Relaxed structures from a DFT study of Cl on Se's site in free-standing monolayer MoSSe (Janus 2H)

They can include metastable forms and reference structures, such as a clean host or a free molecule. Learned potentials proposed many of the starting structures, and made any amorphous part.

A slab (ClMo36S36Se35, charge +2, net moment 1 μB), relaxed in r2SCAN+rVV10:
108
Lattice="19.4219 0 0 -9.7109 16.8198 0 0 0 19" pbc="T T F"
Se 3.234 1.872 7.899
Se 6.473 1.869 7.896
Se 9.71 1.868 7.896
Se 12.947 1.867 7.891
Se 16.189 1.87 7.893
Se -1.617 4.668 7.894
Se 1.62 4.667 7.898
Se 4.858 4.673 7.892
Se 8.092 4.67 7.893
Se 11.327 4.67 7.89
Se 14.563 4.673 7.884
Se -3.237 7.476 7.889
Se 0.001 7.461 7.901
Se 3.238 7.474 7.896
Se 6.474 7.473 7.893
Se 9.71 7.473 7.89
Se 12.946 7.475 7.888
Se -4.857 10.278 7.892
Se -1.618 10.275 7.897
Se 1.619 10.274 7.899
Se 4.856 10.276 7.896
Se 8.092 10.275 7.891
Se 11.329 10.277 7.889
Se -6.474 13.082 7.892
Se -3.241 13.085 7.898
Se 0 13.083 7.901
Se 3.241 13.083 7.899
Se 6.475 13.08 7.892
Se 9.711 13.077 7.886
Se -8.095 15.888 7.896
Se -4.868 15.893 7.902
Se -1.623 15.887 7.9
Se 1.622 15.886 7.899
Se 4.869 15.891 7.9
Se 8.098 15.886 7.894
Cl 0 1.869 7.998
Mo 0 -0.001 9.591
Mo 3.218 0.011 9.596
Mo 6.466 0.005 9.591
Mo 9.711 0.002 9.59
Mo 12.956 0.005 9.588
Mo 16.205 0.01 9.591
Mo -1.62 2.804 9.591
Mo 1.62 2.804 9.594
Mo 4.852 2.806 9.586
Mo 8.09 2.805 9.588
Mo 11.332 2.805 9.584
Mo 14.57 2.805 9.577
Mo 0 5.585 9.594
Mo 3.238 5.602 9.585
Mo 6.475 5.605 9.586
Mo 9.711 5.605 9.584
Mo 12.947 5.606 9.58
Mo 16.184 5.603 9.577
Mo -1.62 8.401 9.587
Mo 1.62 8.401 9.59
Mo 4.858 8.406 9.588
Mo 8.093 8.408 9.584
Mo 11.328 8.408 9.582
Mo 14.564 8.406 9.582
Mo -3.241 11.211 9.587
Mo 0 11.21 9.591
Mo 3.241 11.211 9.59
Mo 6.478 11.211 9.586
Mo 9.711 11.211 9.582
Mo 12.944 11.212 9.584
Mo -4.865 14.019 9.589
Mo -1.622 14.018 9.591
Mo 1.623 14.018 9.591
Mo 4.865 14.019 9.589
Mo 8.097 14.016 9.58
Mo 11.325 14.016 9.58
S -0.001 1.869 11.113
S 3.23 1.886 11.116
S 6.47 1.874 11.108
S 9.712 1.873 11.105
S 12.954 1.874 11.103
S 16.19 1.886 11.111
S -1.633 4.659 11.112
S 1.629 4.658 11.115
S 4.857 4.673 11.107
S 8.094 4.673 11.105
S 11.331 4.673 11.102
S 14.565 4.672 11.099
S -3.241 7.468 11.102
S -0.002 7.463 11.108
S 3.24 7.469 11.108
S 6.477 7.473 11.105
S 9.712 7.474 11.102
S 12.946 7.473 11.1
S -4.86 10.275 11.101
S -1.622 10.272 11.104
S 1.621 10.273 11.106
S 4.86 10.276 11.105
S 8.096 10.276 11.103
S 11.327 10.276 11.101
S -6.483 13.081 11.104
S -3.244 13.082 11.105
S 0 13.082 11.105
S 3.245 13.083 11.106
S 6.483 13.082 11.105
S 9.711 13.078 11.103
S -8.111 15.881 11.113
S -4.867 15.89 11.109
S -1.622 15.889 11.107
S 1.624 15.89 11.105
S 4.869 15.892 11.106
S 8.112 15.881 11.111

A slab (ClMo36S36Se35, charge +1), relaxed in r2SCAN+rVV10:
108
Lattice="19.4219 0 0 -9.7109 16.8198 0 0 0 19" pbc="T T F"
Se 3.236 1.871 7.899
Se 6.475 1.869 7.895
Se 9.71 1.869 7.892
Se 12.945 1.868 7.887
Se 16.189 1.87 7.892
Se -1.618 4.67 7.893
Se 1.621 4.668 7.896
Se 4.861 4.674 7.891
Se 8.094 4.672 7.893
Se 11.327 4.673 7.889
Se 14.562 4.676 7.884
Se -3.238 7.479 7.888
Se 0.001 7.464 7.897
Se 3.24 7.476 7.892
Se 6.476 7.475 7.893
Se 9.711 7.474 7.892
Se 12.946 7.477 7.889
Se -4.857 10.28 7.893
Se -1.618 10.277 7.893
Se 1.619 10.276 7.893
Se 4.858 10.277 7.892
Se 8.094 10.275 7.892
Se 11.33 10.277 7.892
Se -6.473 13.08 7.894
Se -3.24 13.085 7.896
Se 0 13.083 7.894
Se 3.24 13.083 7.892
Se 6.476 13.078 7.89
Se 9.713 13.074 7.889
Se -8.093 15.886 7.899
Se -4.866 15.892 7.902
Se -1.622 15.887 7.895
Se 1.621 15.886 7.892
Se 4.867 15.889 7.895
Se 8.1 15.884 7.894
Cl 0.001 1.868 8
Mo 3.221 0.01 9.596
Mo 6.469 0.004 9.588
Mo 9.712 0.001 9.583
Mo 12.954 0.004 9.581
Mo 16.204 0.009 9.587
Mo -1.62 2.805 9.589
Mo 1.621 2.805 9.592
Mo 4.854 2.806 9.584
Mo 8.092 2.805 9.585
Mo 11.331 2.805 9.581
Mo 14.568 2.805 9.574
Mo 0 5.587 9.591
Mo 3.239 5.604 9.582
Mo 6.476 5.606 9.585
Mo 9.712 5.606 9.583
Mo 12.947 5.607 9.579
Mo 16.184 5.605 9.575
Mo -1.62 8.404 9.583
Mo 1.621 8.404 9.585
Mo 4.858 8.407 9.584
Mo 8.094 8.408 9.585
Mo 11.329 8.408 9.583
Mo 14.565 8.408 9.582
Mo -3.239 11.212 9.584
Mo 0.001 11.211 9.584
Mo 3.24 11.212 9.583
Mo 6.478 11.211 9.584
Mo 9.711 11.21 9.584
Mo 12.945 11.212 9.585
Mo -4.862 14.018 9.588
Mo -1.62 14.018 9.585
Mo 1.622 14.018 9.583
Mo 4.863 14.017 9.583
Mo 8.097 14.015 9.579
Mo 11.327 14.015 9.582
Mo -9.71 16.818 9.592
S -0.001 1.869 11.112
S 3.233 1.887 11.116
S 6.473 1.873 11.11
S 9.713 1.871 11.106
S 12.952 1.873 11.102
S 16.188 1.885 11.109
S -1.633 4.661 11.11
S 1.63 4.661 11.114
S 4.859 4.675 11.108
S 8.095 4.673 11.109
S 11.331 4.673 11.105
S 14.565 4.673 11.1
S -3.24 7.471 11.104
S 0 7.467 11.106
S 3.24 7.472 11.107
S 6.476 7.474 11.109
S 9.712 7.474 11.108
S 12.947 7.474 11.106
S -4.857 10.276 11.106
S -1.619 10.275 11.106
S 1.62 10.276 11.106
S 4.858 10.277 11.107
S 8.094 10.276 11.108
S 11.329 10.276 11.108
S -6.479 13.08 11.109
S -3.24 13.082 11.108
S 0.002 13.082 11.106
S 3.242 13.083 11.105
S 6.48 13.081 11.105
S 9.711 13.077 11.107
S -8.11 15.88 11.115
S -4.863 15.89 11.111
S -1.619 15.888 11.108
S 1.623 15.888 11.104
S 4.866 15.89 11.104
S 8.11 15.879 11.111

A slab (ClMo36S36Se35, net moment 1 μB), relaxed in r2SCAN+rVV10:
108
Lattice="19.4219 0 0 -9.7109 16.8198 0 0 0 19" pbc="T T F"
Cl -0.111 1.805 7.846
Se 3.214 1.883 7.928
Se 6.468 1.872 7.899
Se 9.707 1.868 7.89
Se 12.941 1.865 7.881
Se 16.174 1.868 7.874
Se 1.621 4.642 7.929
Se -1.611 4.676 7.877
Se 4.85 4.668 7.916
Se 8.086 4.671 7.895
Se 11.324 4.67 7.883
Se 14.56 4.672 7.872
Se -3.234 7.477 7.878
Se 0.006 7.467 7.893
Se 3.237 7.468 7.899
Se 6.47 7.47 7.895
Se 9.707 7.472 7.885
Se 12.946 7.475 7.878
Se -4.855 10.279 7.879
Se -1.615 10.279 7.882
Se 1.621 10.274 7.891
Se 4.854 10.274 7.89
Se 8.088 10.274 7.883
Se 11.328 10.276 7.878
Se -6.47 13.083 7.878
Se -3.234 13.084 7.882
Se 0.002 13.082 7.887
Se 3.237 13.081 7.888
Se 6.468 13.077 7.881
Se 9.708 13.076 7.872
Se -8.084 15.889 7.877
Se -4.858 15.894 7.893
Se -1.62 15.888 7.891
Se 1.619 15.885 7.888
Se 4.859 15.886 7.884
Se 8.087 15.875 7.874
Mo 6.475 0 9.586
Mo 9.713 -0.001 9.58
Mo 12.951 0.001 9.575
Mo 16.195 0.005 9.57
Mo 19.416 0.001 9.552
Mo 4.865 2.796 9.605
Mo 8.095 2.802 9.586
Mo 11.33 2.803 9.576
Mo 14.564 2.803 9.565
Mo 17.802 2.797 9.552
Mo -0.009 5.602 9.588
Mo 3.236 5.617 9.606
Mo 6.476 5.607 9.593
Mo 9.711 5.606 9.579
Mo 12.947 5.605 9.568
Mo 16.182 5.6 9.561
Mo -1.618 8.41 9.573
Mo 1.62 8.409 9.586
Mo 4.856 8.412 9.586
Mo 8.093 8.41 9.579
Mo 11.329 8.409 9.571
Mo 14.566 8.408 9.568
Mo -3.236 11.213 9.57
Mo 0 11.213 9.577
Mo 3.238 11.215 9.58
Mo 6.475 11.213 9.576
Mo 9.71 11.212 9.568
Mo 12.946 11.213 9.568
Mo -4.854 14.016 9.573
Mo -1.618 14.016 9.577
Mo 1.621 14.017 9.578
Mo 4.859 14.018 9.575
Mo 8.091 14.014 9.565
Mo 11.323 14.017 9.561
Mo -6.481 16.814 9.589
Mo 1.673 2.832 9.695
S 0.002 1.869 11.085
S 6.489 1.863 11.118
S 9.718 1.867 11.104
S 12.953 1.87 11.096
S 16.197 1.884 11.087
S -1.635 4.65 11.087
S 4.862 4.675 11.121
S 8.1 4.672 11.109
S 11.333 4.673 11.097
S 14.566 4.671 11.088
S -3.239 7.468 11.088
S -0.008 7.478 11.104
S 3.24 7.49 11.118
S 6.478 7.481 11.109
S 9.714 7.477 11.099
S 12.949 7.474 11.092
S -4.857 10.277 11.09
S -1.621 10.278 11.096
S 1.618 10.282 11.104
S 4.858 10.284 11.104
S 8.095 10.281 11.097
S 11.329 10.279 11.092
S -6.481 13.083 11.088
S -3.238 13.078 11.096
S 0.001 13.082 11.1
S 3.241 13.085 11.101
S 6.479 13.085 11.096
S 9.71 13.082 11.089
S -8.119 15.881 11.087
S -4.856 15.876 11.104
S -1.615 15.882 11.104
S 1.624 15.886 11.101
S 4.865 15.89 11.095
S 8.112 15.887 11.087
S 3.274 1.849 11.154
S 1.619 4.712 11.154

A slab (ClMo36S36Se35, net moment 1 μB), relaxed in r2SCAN+rVV10:
108
Lattice="19.4219 0 0 -9.7109 16.8198 0 0 0 19" pbc="T T F"
Cl 0.11 1.805 7.847
Se 3.248 1.868 7.874
Se 6.481 1.866 7.881
Se 9.715 1.869 7.89
Se 12.954 1.872 7.899
Se 16.209 1.885 7.927
Se -1.62 4.644 7.927
Se 1.611 4.676 7.877
Se 4.861 4.672 7.872
Se 8.099 4.67 7.883
Se 11.336 4.671 7.895
Se 14.573 4.668 7.915
Se -3.237 7.468 7.899
Se -0.006 7.468 7.893
Se 3.235 7.478 7.878
Se 6.476 7.475 7.878
Se 9.716 7.473 7.885
Se 12.952 7.47 7.895
Se -4.853 10.275 7.89
Se -1.62 10.275 7.891
Se 1.615 10.279 7.881
Se 4.855 10.279 7.878
Se 8.094 10.277 7.878
Se 11.334 10.274 7.883
Se -6.468 13.077 7.881
Se -3.237 13.082 7.887
Se -0.001 13.083 7.887
Se 3.235 13.085 7.881
Se 6.471 13.083 7.878
Se 9.714 13.077 7.872
Se -8.087 15.876 7.874
Se -4.859 15.887 7.884
Se -1.618 15.885 7.887
Se 1.621 15.889 7.891
Se 4.859 15.894 7.893
Se 8.085 15.89 7.877
Mo 0.007 0.001 9.552
Mo 3.226 0.006 9.57
Mo 6.471 0.002 9.575
Mo 9.709 0 9.58
Mo 12.947 0.001 9.586
Mo 1.62 2.797 9.552
Mo 4.858 2.803 9.565
Mo 8.092 2.803 9.576
Mo 11.327 2.802 9.586
Mo 14.558 2.796 9.605
Mo -3.235 5.617 9.605
Mo 0.008 5.603 9.588
Mo 3.24 5.6 9.561
Mo 6.475 5.605 9.568
Mo 9.711 5.606 9.578
Mo 12.946 5.608 9.592
Mo -4.856 8.412 9.586
Mo -1.62 8.41 9.586
Mo 1.618 8.411 9.573
Mo 4.857 8.408 9.567
Mo 8.093 8.409 9.57
Mo 11.33 8.41 9.578
Mo -6.474 11.214 9.576
Mo -3.238 11.215 9.58
Mo 0 11.213 9.577
Mo 3.237 11.213 9.57
Mo 6.476 11.213 9.567
Mo 9.713 11.212 9.568
Mo -8.091 14.014 9.565
Mo -4.858 14.018 9.575
Mo -1.62 14.018 9.578
Mo 1.618 14.016 9.577
Mo 4.854 14.016 9.573
Mo 8.1 14.017 9.561
Mo 6.482 16.814 9.588
Mo 17.75 2.836 9.693
S -0.002 1.87 11.084
S 3.225 1.884 11.088
S 6.469 1.871 11.096
S 9.705 1.868 11.104
S 12.933 1.864 11.118
S 1.634 4.65 11.087
S 4.856 4.671 11.088
S 8.089 4.673 11.097
S 11.323 4.673 11.109
S 14.561 4.676 11.12
S -3.24 7.491 11.117
S 0.008 7.478 11.103
S 3.239 7.468 11.088
S 6.474 7.474 11.091
S 9.708 7.477 11.098
S 12.944 7.481 11.109
S -4.858 10.285 11.104
S -1.617 10.283 11.103
S 1.622 10.279 11.096
S 4.858 10.277 11.09
S 8.093 10.279 11.091
S 11.327 10.281 11.097
S -6.478 13.085 11.096
S -3.24 13.086 11.101
S 0 13.082 11.1
S 3.239 13.079 11.096
S 6.481 13.084 11.088
S 9.712 13.082 11.088
S -8.111 15.887 11.088
S -4.865 15.891 11.095
S -1.623 15.886 11.101
S 1.616 15.882 11.103
S 4.858 15.877 11.103
S 8.119 15.882 11.087
S 16.15 1.85 11.153
S -1.62 4.713 11.153

A slab (ClMo36S36Se35, charge +1), relaxed in HSE06:
108
Lattice="19.289 0 0 -9.6445 16.7047 0 0 0 19" pbc="T T F"
Se 3.215 1.858 7.904
Se 6.432 1.856 7.9
Se 9.644 1.856 7.9
Se 12.857 1.855 7.898
Se 16.075 1.858 7.902
Se -1.608 4.639 7.902
Se 1.609 4.639 7.903
Se 4.827 4.643 7.896
Se 8.038 4.64 7.897
Se 11.251 4.64 7.896
Se 14.462 4.643 7.895
Se -3.216 7.427 7.898
Se 0 7.415 7.906
Se 3.216 7.427 7.899
Se 6.431 7.425 7.897
Se 9.645 7.424 7.896
Se 12.858 7.426 7.896
Se -4.822 10.209 7.9
Se -1.607 10.207 7.903
Se 1.607 10.207 7.903
Se 4.822 10.208 7.9
Se 8.037 10.207 7.897
Se 11.252 10.207 7.897
Se -6.428 12.991 7.9
Se -3.217 12.995 7.904
Se 0 12.993 7.905
Se 3.217 12.994 7.903
Se 6.429 12.99 7.898
Se 9.645 12.987 7.895
Se -8.038 15.777 7.904
Se -4.831 15.782 7.908
Se -1.61 15.777 7.904
Se 1.609 15.777 7.903
Se 4.831 15.781 7.906
Se 8.039 15.776 7.902
Cl 0 1.856 8.012
Mo 0 -0.001 9.589
Mo 3.198 0.01 9.592
Mo 6.425 0.004 9.586
Mo 9.644 0.002 9.585
Mo 12.864 0.004 9.585
Mo 16.091 0.009 9.59
Mo -1.608 2.785 9.589
Mo 1.608 2.785 9.589
Mo 4.821 2.786 9.58
Mo 8.036 2.786 9.583
Mo 11.253 2.786 9.582
Mo 14.468 2.786 9.578
Mo 0 5.55 9.59
Mo 3.216 5.566 9.58
Mo 6.431 5.569 9.58
Mo 9.645 5.569 9.58
Mo 12.858 5.569 9.58
Mo 16.073 5.566 9.579
Mo -1.609 8.347 9.585
Mo 1.609 8.347 9.585
Mo 4.824 8.35 9.582
Mo 8.038 8.352 9.58
Mo 11.251 8.352 9.58
Mo 14.465 8.351 9.582
Mo -3.216 11.136 9.585
Mo 0 11.134 9.586
Mo 3.217 11.136 9.584
Mo 6.432 11.135 9.582
Mo 9.644 11.135 9.58
Mo 12.857 11.136 9.583
Mo -4.828 13.922 9.586
Mo -1.61 13.922 9.587
Mo 1.61 13.922 9.586
Mo 4.829 13.922 9.585
Mo 8.04 13.921 9.579
Mo 11.249 13.921 9.58
S 0 1.856 11.105
S 3.21 1.874 11.105
S 6.428 1.861 11.1
S 9.645 1.859 11.099
S 12.861 1.861 11.098
S 16.079 1.873 11.104
S -1.621 4.628 11.104
S 1.62 4.628 11.105
S 4.825 4.643 11.098
S 8.038 4.643 11.098
S 11.251 4.642 11.097
S 14.464 4.642 11.096
S -3.218 7.421 11.099
S 0 7.416 11.1
S 3.219 7.421 11.099
S 6.432 7.424 11.098
S 9.645 7.424 11.097
S 12.857 7.424 11.097
S -4.825 10.207 11.099
S -1.609 10.205 11.101
S 1.609 10.205 11.101
S 4.825 10.207 11.099
S 8.039 10.206 11.098
S 11.25 10.206 11.098
S -6.435 12.991 11.1
S -3.218 12.993 11.101
S 0 12.993 11.101
S 3.219 12.993 11.1
S 6.435 12.991 11.099
S 9.644 12.988 11.097
S -8.055 15.772 11.105
S -4.83 15.781 11.102
S -1.61 15.78 11.101
S 1.61 15.78 11.101
S 4.83 15.781 11.1
S 8.054 15.771 11.104

A slab (ClMo36S36Se35, net moment 1 μB), relaxed in HSE06:
108
Lattice="19.289 0 0 -9.6445 16.7047 0 0 0 19" pbc="T T F"
Cl -0.123 1.786 7.847
Se 3.192 1.871 7.942
Se 6.424 1.86 7.911
Se 9.64 1.856 7.9
Se 12.852 1.854 7.891
Se 16.061 1.856 7.883
Se -1.601 4.648 7.885
Se 1.61 4.611 7.943
Se 4.815 4.636 7.93
Se 8.029 4.639 7.907
Se 11.245 4.638 7.894
Se 14.459 4.64 7.881
Se -3.214 7.427 7.886
Se 0.006 7.42 7.9
Se 3.215 7.416 7.911
Se 6.425 7.418 7.907
Se 9.639 7.421 7.896
Se 12.856 7.423 7.887
Se -4.822 10.208 7.886
Se -1.604 10.21 7.89
Se 1.61 10.205 7.9
Se 4.82 10.204 7.9
Se 8.032 10.203 7.893
Se 11.25 10.205 7.887
Se -6.426 12.992 7.885
Se -3.212 12.995 7.89
Se 0.002 12.994 7.896
Se 3.215 12.992 7.897
Se 6.424 12.987 7.891
Se 9.641 12.986 7.88
Se -8.026 15.779 7.885
Se -4.822 15.783 7.9
Se -1.608 15.78 7.9
Se 1.608 15.777 7.897
Se 4.825 15.778 7.893
Se 8.03 15.765 7.883
Mo -0.004 0.004 9.548
Mo 17.682 2.779 9.549
Mo 6.432 0 9.587
Mo 9.647 -0.001 9.581
Mo 12.863 0.001 9.577
Mo 16.084 0.005 9.57
Mo 4.833 2.775 9.61
Mo 8.04 2.782 9.589
Mo 11.253 2.784 9.578
Mo 14.464 2.785 9.567
Mo -0.014 5.569 9.588
Mo 3.213 5.581 9.611
Mo 6.432 5.569 9.597
Mo 9.644 5.567 9.581
Mo 12.858 5.567 9.57
Mo 16.07 5.563 9.561
Mo -1.608 8.354 9.572
Mo 1.608 8.354 9.587
Mo 4.822 8.355 9.589
Mo 8.036 8.352 9.581
Mo 11.251 8.351 9.572
Mo 14.465 8.351 9.568
Mo -3.215 11.136 9.57
Mo 0 11.137 9.577
Mo 3.216 11.139 9.581
Mo 6.43 11.137 9.578
Mo 9.643 11.135 9.569
Mo 12.857 11.135 9.568
Mo -4.821 13.918 9.572
Mo -1.607 13.92 9.577
Mo 1.61 13.922 9.579
Mo 4.825 13.923 9.576
Mo 8.037 13.918 9.566
Mo 11.245 13.92 9.561
Mo -6.436 16.692 9.587
Mo 1.666 2.815 9.705
S 6.446 1.848 11.114
S 0.002 1.857 11.081
S 9.652 1.854 11.099
S 12.865 1.858 11.091
S 16.089 1.872 11.079
S -1.625 4.619 11.079
S 4.828 4.643 11.118
S 8.044 4.64 11.105
S 11.256 4.641 11.092
S 14.466 4.64 11.083
S -3.218 7.418 11.081
S -0.011 7.43 11.097
S 3.216 7.442 11.114
S 6.433 7.43 11.105
S 9.648 7.426 11.094
S 12.86 7.424 11.086
S -4.824 10.207 11.083
S -1.611 10.209 11.089
S 1.606 10.214 11.097
S 4.824 10.216 11.099
S 8.04 10.211 11.092
S 11.252 10.209 11.085
S -6.436 12.993 11.081
S -3.216 12.989 11.089
S 0.001 12.993 11.093
S 3.218 12.996 11.095
S 6.434 12.996 11.09
S 9.644 12.992 11.082
S -8.064 15.772 11.078
S -4.822 15.764 11.097
S -1.603 15.772 11.098
S 1.613 15.777 11.095
S 4.832 15.782 11.09
S 8.059 15.781 11.078
S 3.257 1.827 11.153
S 1.603 4.689 11.153

A slab (ClMo36S36Se35, charge -1, net moment 2 μB), relaxed in r2SCAN+rVV10:
108
Lattice="19.4219 0 0 -9.7109 16.8198 0 0 0 19" pbc="T T F"
Cl -0.002 1.725 7.779
Se 9.712 13.074 7.945
Se -8.081 15.879 7.946
Se 8.082 15.877 7.946
Se 3.217 1.885 7.995
Se 6.47 1.869 7.973
Se 9.712 1.869 7.971
Se 12.953 1.869 7.972
Se 16.207 1.886 7.996
Se -1.605 4.654 7.992
Se 1.606 4.652 7.994
Se 4.849 4.665 7.986
Se 8.09 4.669 7.974
Se 11.333 4.669 7.974
Se 14.574 4.665 7.985
Se -3.231 7.468 7.973
Se 0.001 7.469 7.978
Se 3.232 7.467 7.973
Se 6.471 7.468 7.97
Se 9.712 7.469 7.968
Se 12.952 7.468 7.97
Se -4.852 10.274 7.963
Se -1.616 10.277 7.963
Se 1.618 10.277 7.964
Se 4.854 10.274 7.963
Se 8.091 10.273 7.96
Se 11.333 10.273 7.96
Se -6.467 13.08 7.956
Se -3.233 13.082 7.959
Se 0.001 13.083 7.962
Se 3.234 13.082 7.958
Se 6.469 13.079 7.955
Se -4.856 15.891 7.965
Se -1.619 15.888 7.966
Se 1.62 15.888 7.966
Se 4.857 15.891 7.963
Mo -6.472 11.213 9.649
Mo 6.474 11.213 9.649
Mo 9.712 11.212 9.645
Mo -4.85 14.016 9.648
Mo 4.852 14.016 9.648
Mo 8.098 14.012 9.636
Mo 11.325 14.013 9.636
Mo -9.711 16.818 9.609
Mo 1.659 2.831 9.745
Mo 4.864 2.793 9.677
Mo 8.094 2.799 9.663
Mo 11.329 2.799 9.663
Mo 14.559 2.793 9.676
Mo 17.765 2.835 9.743
Mo -3.234 5.612 9.673
Mo 0 5.615 9.678
Mo 3.235 5.612 9.674
Mo 6.475 5.605 9.666
Mo 9.712 5.603 9.661
Mo 12.949 5.605 9.666
Mo -4.854 8.411 9.658
Mo -1.616 8.417 9.661
Mo 1.618 8.417 9.662
Mo 4.855 8.411 9.658
Mo 8.092 8.408 9.655
Mo 11.331 8.408 9.655
Mo -3.235 11.216 9.651
Mo 0.001 11.216 9.653
Mo 3.236 11.216 9.651
Mo -1.617 14.016 9.652
Mo 1.619 14.016 9.652
Mo -6.477 16.812 9.656
Mo -3.235 16.817 9.66
Mo 0.001 16.817 9.657
Mo 3.236 16.817 9.659
Mo 6.478 16.811 9.654
S 3.261 1.849 11.215
S 16.163 1.849 11.213
S 0 1.865 11.16
S 6.485 1.859 11.192
S 9.712 1.863 11.184
S 12.939 1.859 11.191
S -1.627 4.702 11.221
S 1.627 4.701 11.221
S 4.858 4.672 11.191
S 8.095 4.669 11.186
S 11.329 4.669 11.185
S 14.565 4.671 11.19
S -3.237 7.487 11.186
S 0.001 7.492 11.19
S 3.239 7.487 11.187
S 6.475 7.478 11.182
S 9.712 7.476 11.179
S 12.949 7.478 11.182
S -4.855 10.284 11.174
S -1.618 10.288 11.178
S 1.62 10.288 11.178
S 4.857 10.284 11.174
S 8.094 10.282 11.171
S 11.33 10.282 11.171
S -6.478 13.087 11.165
S -3.236 13.082 11.174
S 0.001 13.083 11.175
S 3.238 13.083 11.174
S 6.479 13.086 11.165
S 9.712 13.083 11.163
S -8.118 15.886 11.154
S -4.857 15.877 11.177
S -1.617 15.88 11.18
S 1.619 15.88 11.179
S 4.859 15.878 11.176
S 8.118 15.886 11.154

A slab (ClMo36S36Se35, charge -1), relaxed in r2SCAN+rVV10:
108
Lattice="19.4219 0 0 -9.7109 16.8198 0 0 0 19" pbc="T T F"
Cl -0.252 1.738 7.711
Se 6.456 1.872 8.006
Se 9.702 1.867 7.988
Se 12.936 1.862 7.971
Se 16.163 1.869 7.957
Se -1.589 4.679 7.962
Se 4.841 4.663 8.03
Se 8.083 4.67 7.996
Se 11.325 4.67 7.981
Se 14.563 4.668 7.962
Se -3.227 7.472 7.98
Se 0.014 7.452 8.002
Se 3.231 7.454 8.005
Se 6.468 7.467 7.996
Se 9.708 7.473 7.985
Se 12.95 7.476 7.978
Se -4.854 10.28 7.981
Se -1.614 10.276 7.983
Se 1.618 10.268 7.992
Se 4.85 10.27 7.987
Se 8.089 10.276 7.98
Se 11.331 10.281 7.978
Se -6.472 13.095 7.981
Se -3.236 13.086 7.984
Se -0.002 13.08 7.986
Se 3.232 13.077 7.983
Se 6.463 13.075 7.969
Se 9.706 13.083 7.961
Se -8.068 15.914 7.964
Se -4.867 15.907 8.007
Se -1.626 15.889 7.994
Se 1.613 15.882 7.983
Se 4.85 15.881 7.966
Se 8.087 15.871 7.959
Se 3.176 1.896 8.054
Se 1.614 4.592 8.061
Mo 16.187 0.001 9.644
Mo -0.004 0.075 9.604
Mo -1.572 2.766 9.604
Mo 3.239 0.018 9.71
Mo 6.477 0 9.694
Mo 4.865 2.796 9.723
Mo 8.095 2.8 9.687
Mo 11.33 2.799 9.67
Mo 14.556 2.803 9.656
Mo 0.01 5.594 9.704
Mo 3.235 5.615 9.723
Mo 6.477 5.608 9.696
Mo 9.713 5.606 9.676
Mo 12.952 5.603 9.664
Mo 16.184 5.585 9.651
Mo -4.852 8.406 9.668
Mo -1.612 8.408 9.675
Mo 1.62 8.408 9.692
Mo 4.854 8.411 9.685
Mo 8.093 8.412 9.676
Mo 11.331 8.411 9.669
Mo -6.476 11.219 9.668
Mo -3.235 11.213 9.672
Mo 0 11.212 9.677
Mo 3.236 11.213 9.676
Mo 6.47 11.215 9.669
Mo 9.71 11.219 9.663
Mo -4.851 14.021 9.678
Mo -1.618 14.015 9.678
Mo 1.619 14.015 9.674
Mo 4.855 14.018 9.664
Mo 8.086 14.006 9.656
Mo 11.309 14.028 9.651
Mo 0.002 16.817 9.678
Mo 3.239 16.818 9.665
Mo 1.662 2.812 9.866
S 16.219 1.883 11.148
S 8.127 15.911 11.145
S -0.016 1.864 11.208
S 6.497 1.862 11.226
S 9.72 1.866 11.201
S 12.955 1.865 11.189
S -1.628 4.618 11.166
S 4.868 4.679 11.231
S 8.103 4.672 11.208
S 11.337 4.67 11.192
S 14.573 4.665 11.182
S -3.232 7.454 11.181
S -0.007 7.475 11.211
S 3.242 7.495 11.225
S 6.479 7.484 11.207
S 9.715 7.478 11.196
S 12.952 7.472 11.189
S -4.857 10.278 11.19
S -1.621 10.277 11.197
S 1.618 10.284 11.204
S 4.857 10.286 11.2
S 8.094 10.287 11.19
S 11.328 10.284 11.188
S -6.492 13.098 11.182
S -3.237 13.078 11.198
S 0.002 13.081 11.199
S 3.241 13.086 11.194
S 6.474 13.088 11.189
S 9.708 13.092 11.181
S -8.144 15.908 11.166
S -4.854 15.876 11.215
S -1.61 15.879 11.206
S 1.626 15.884 11.195
S 4.869 15.892 11.182
S 3.287 1.851 11.289
S 1.624 4.714 11.282
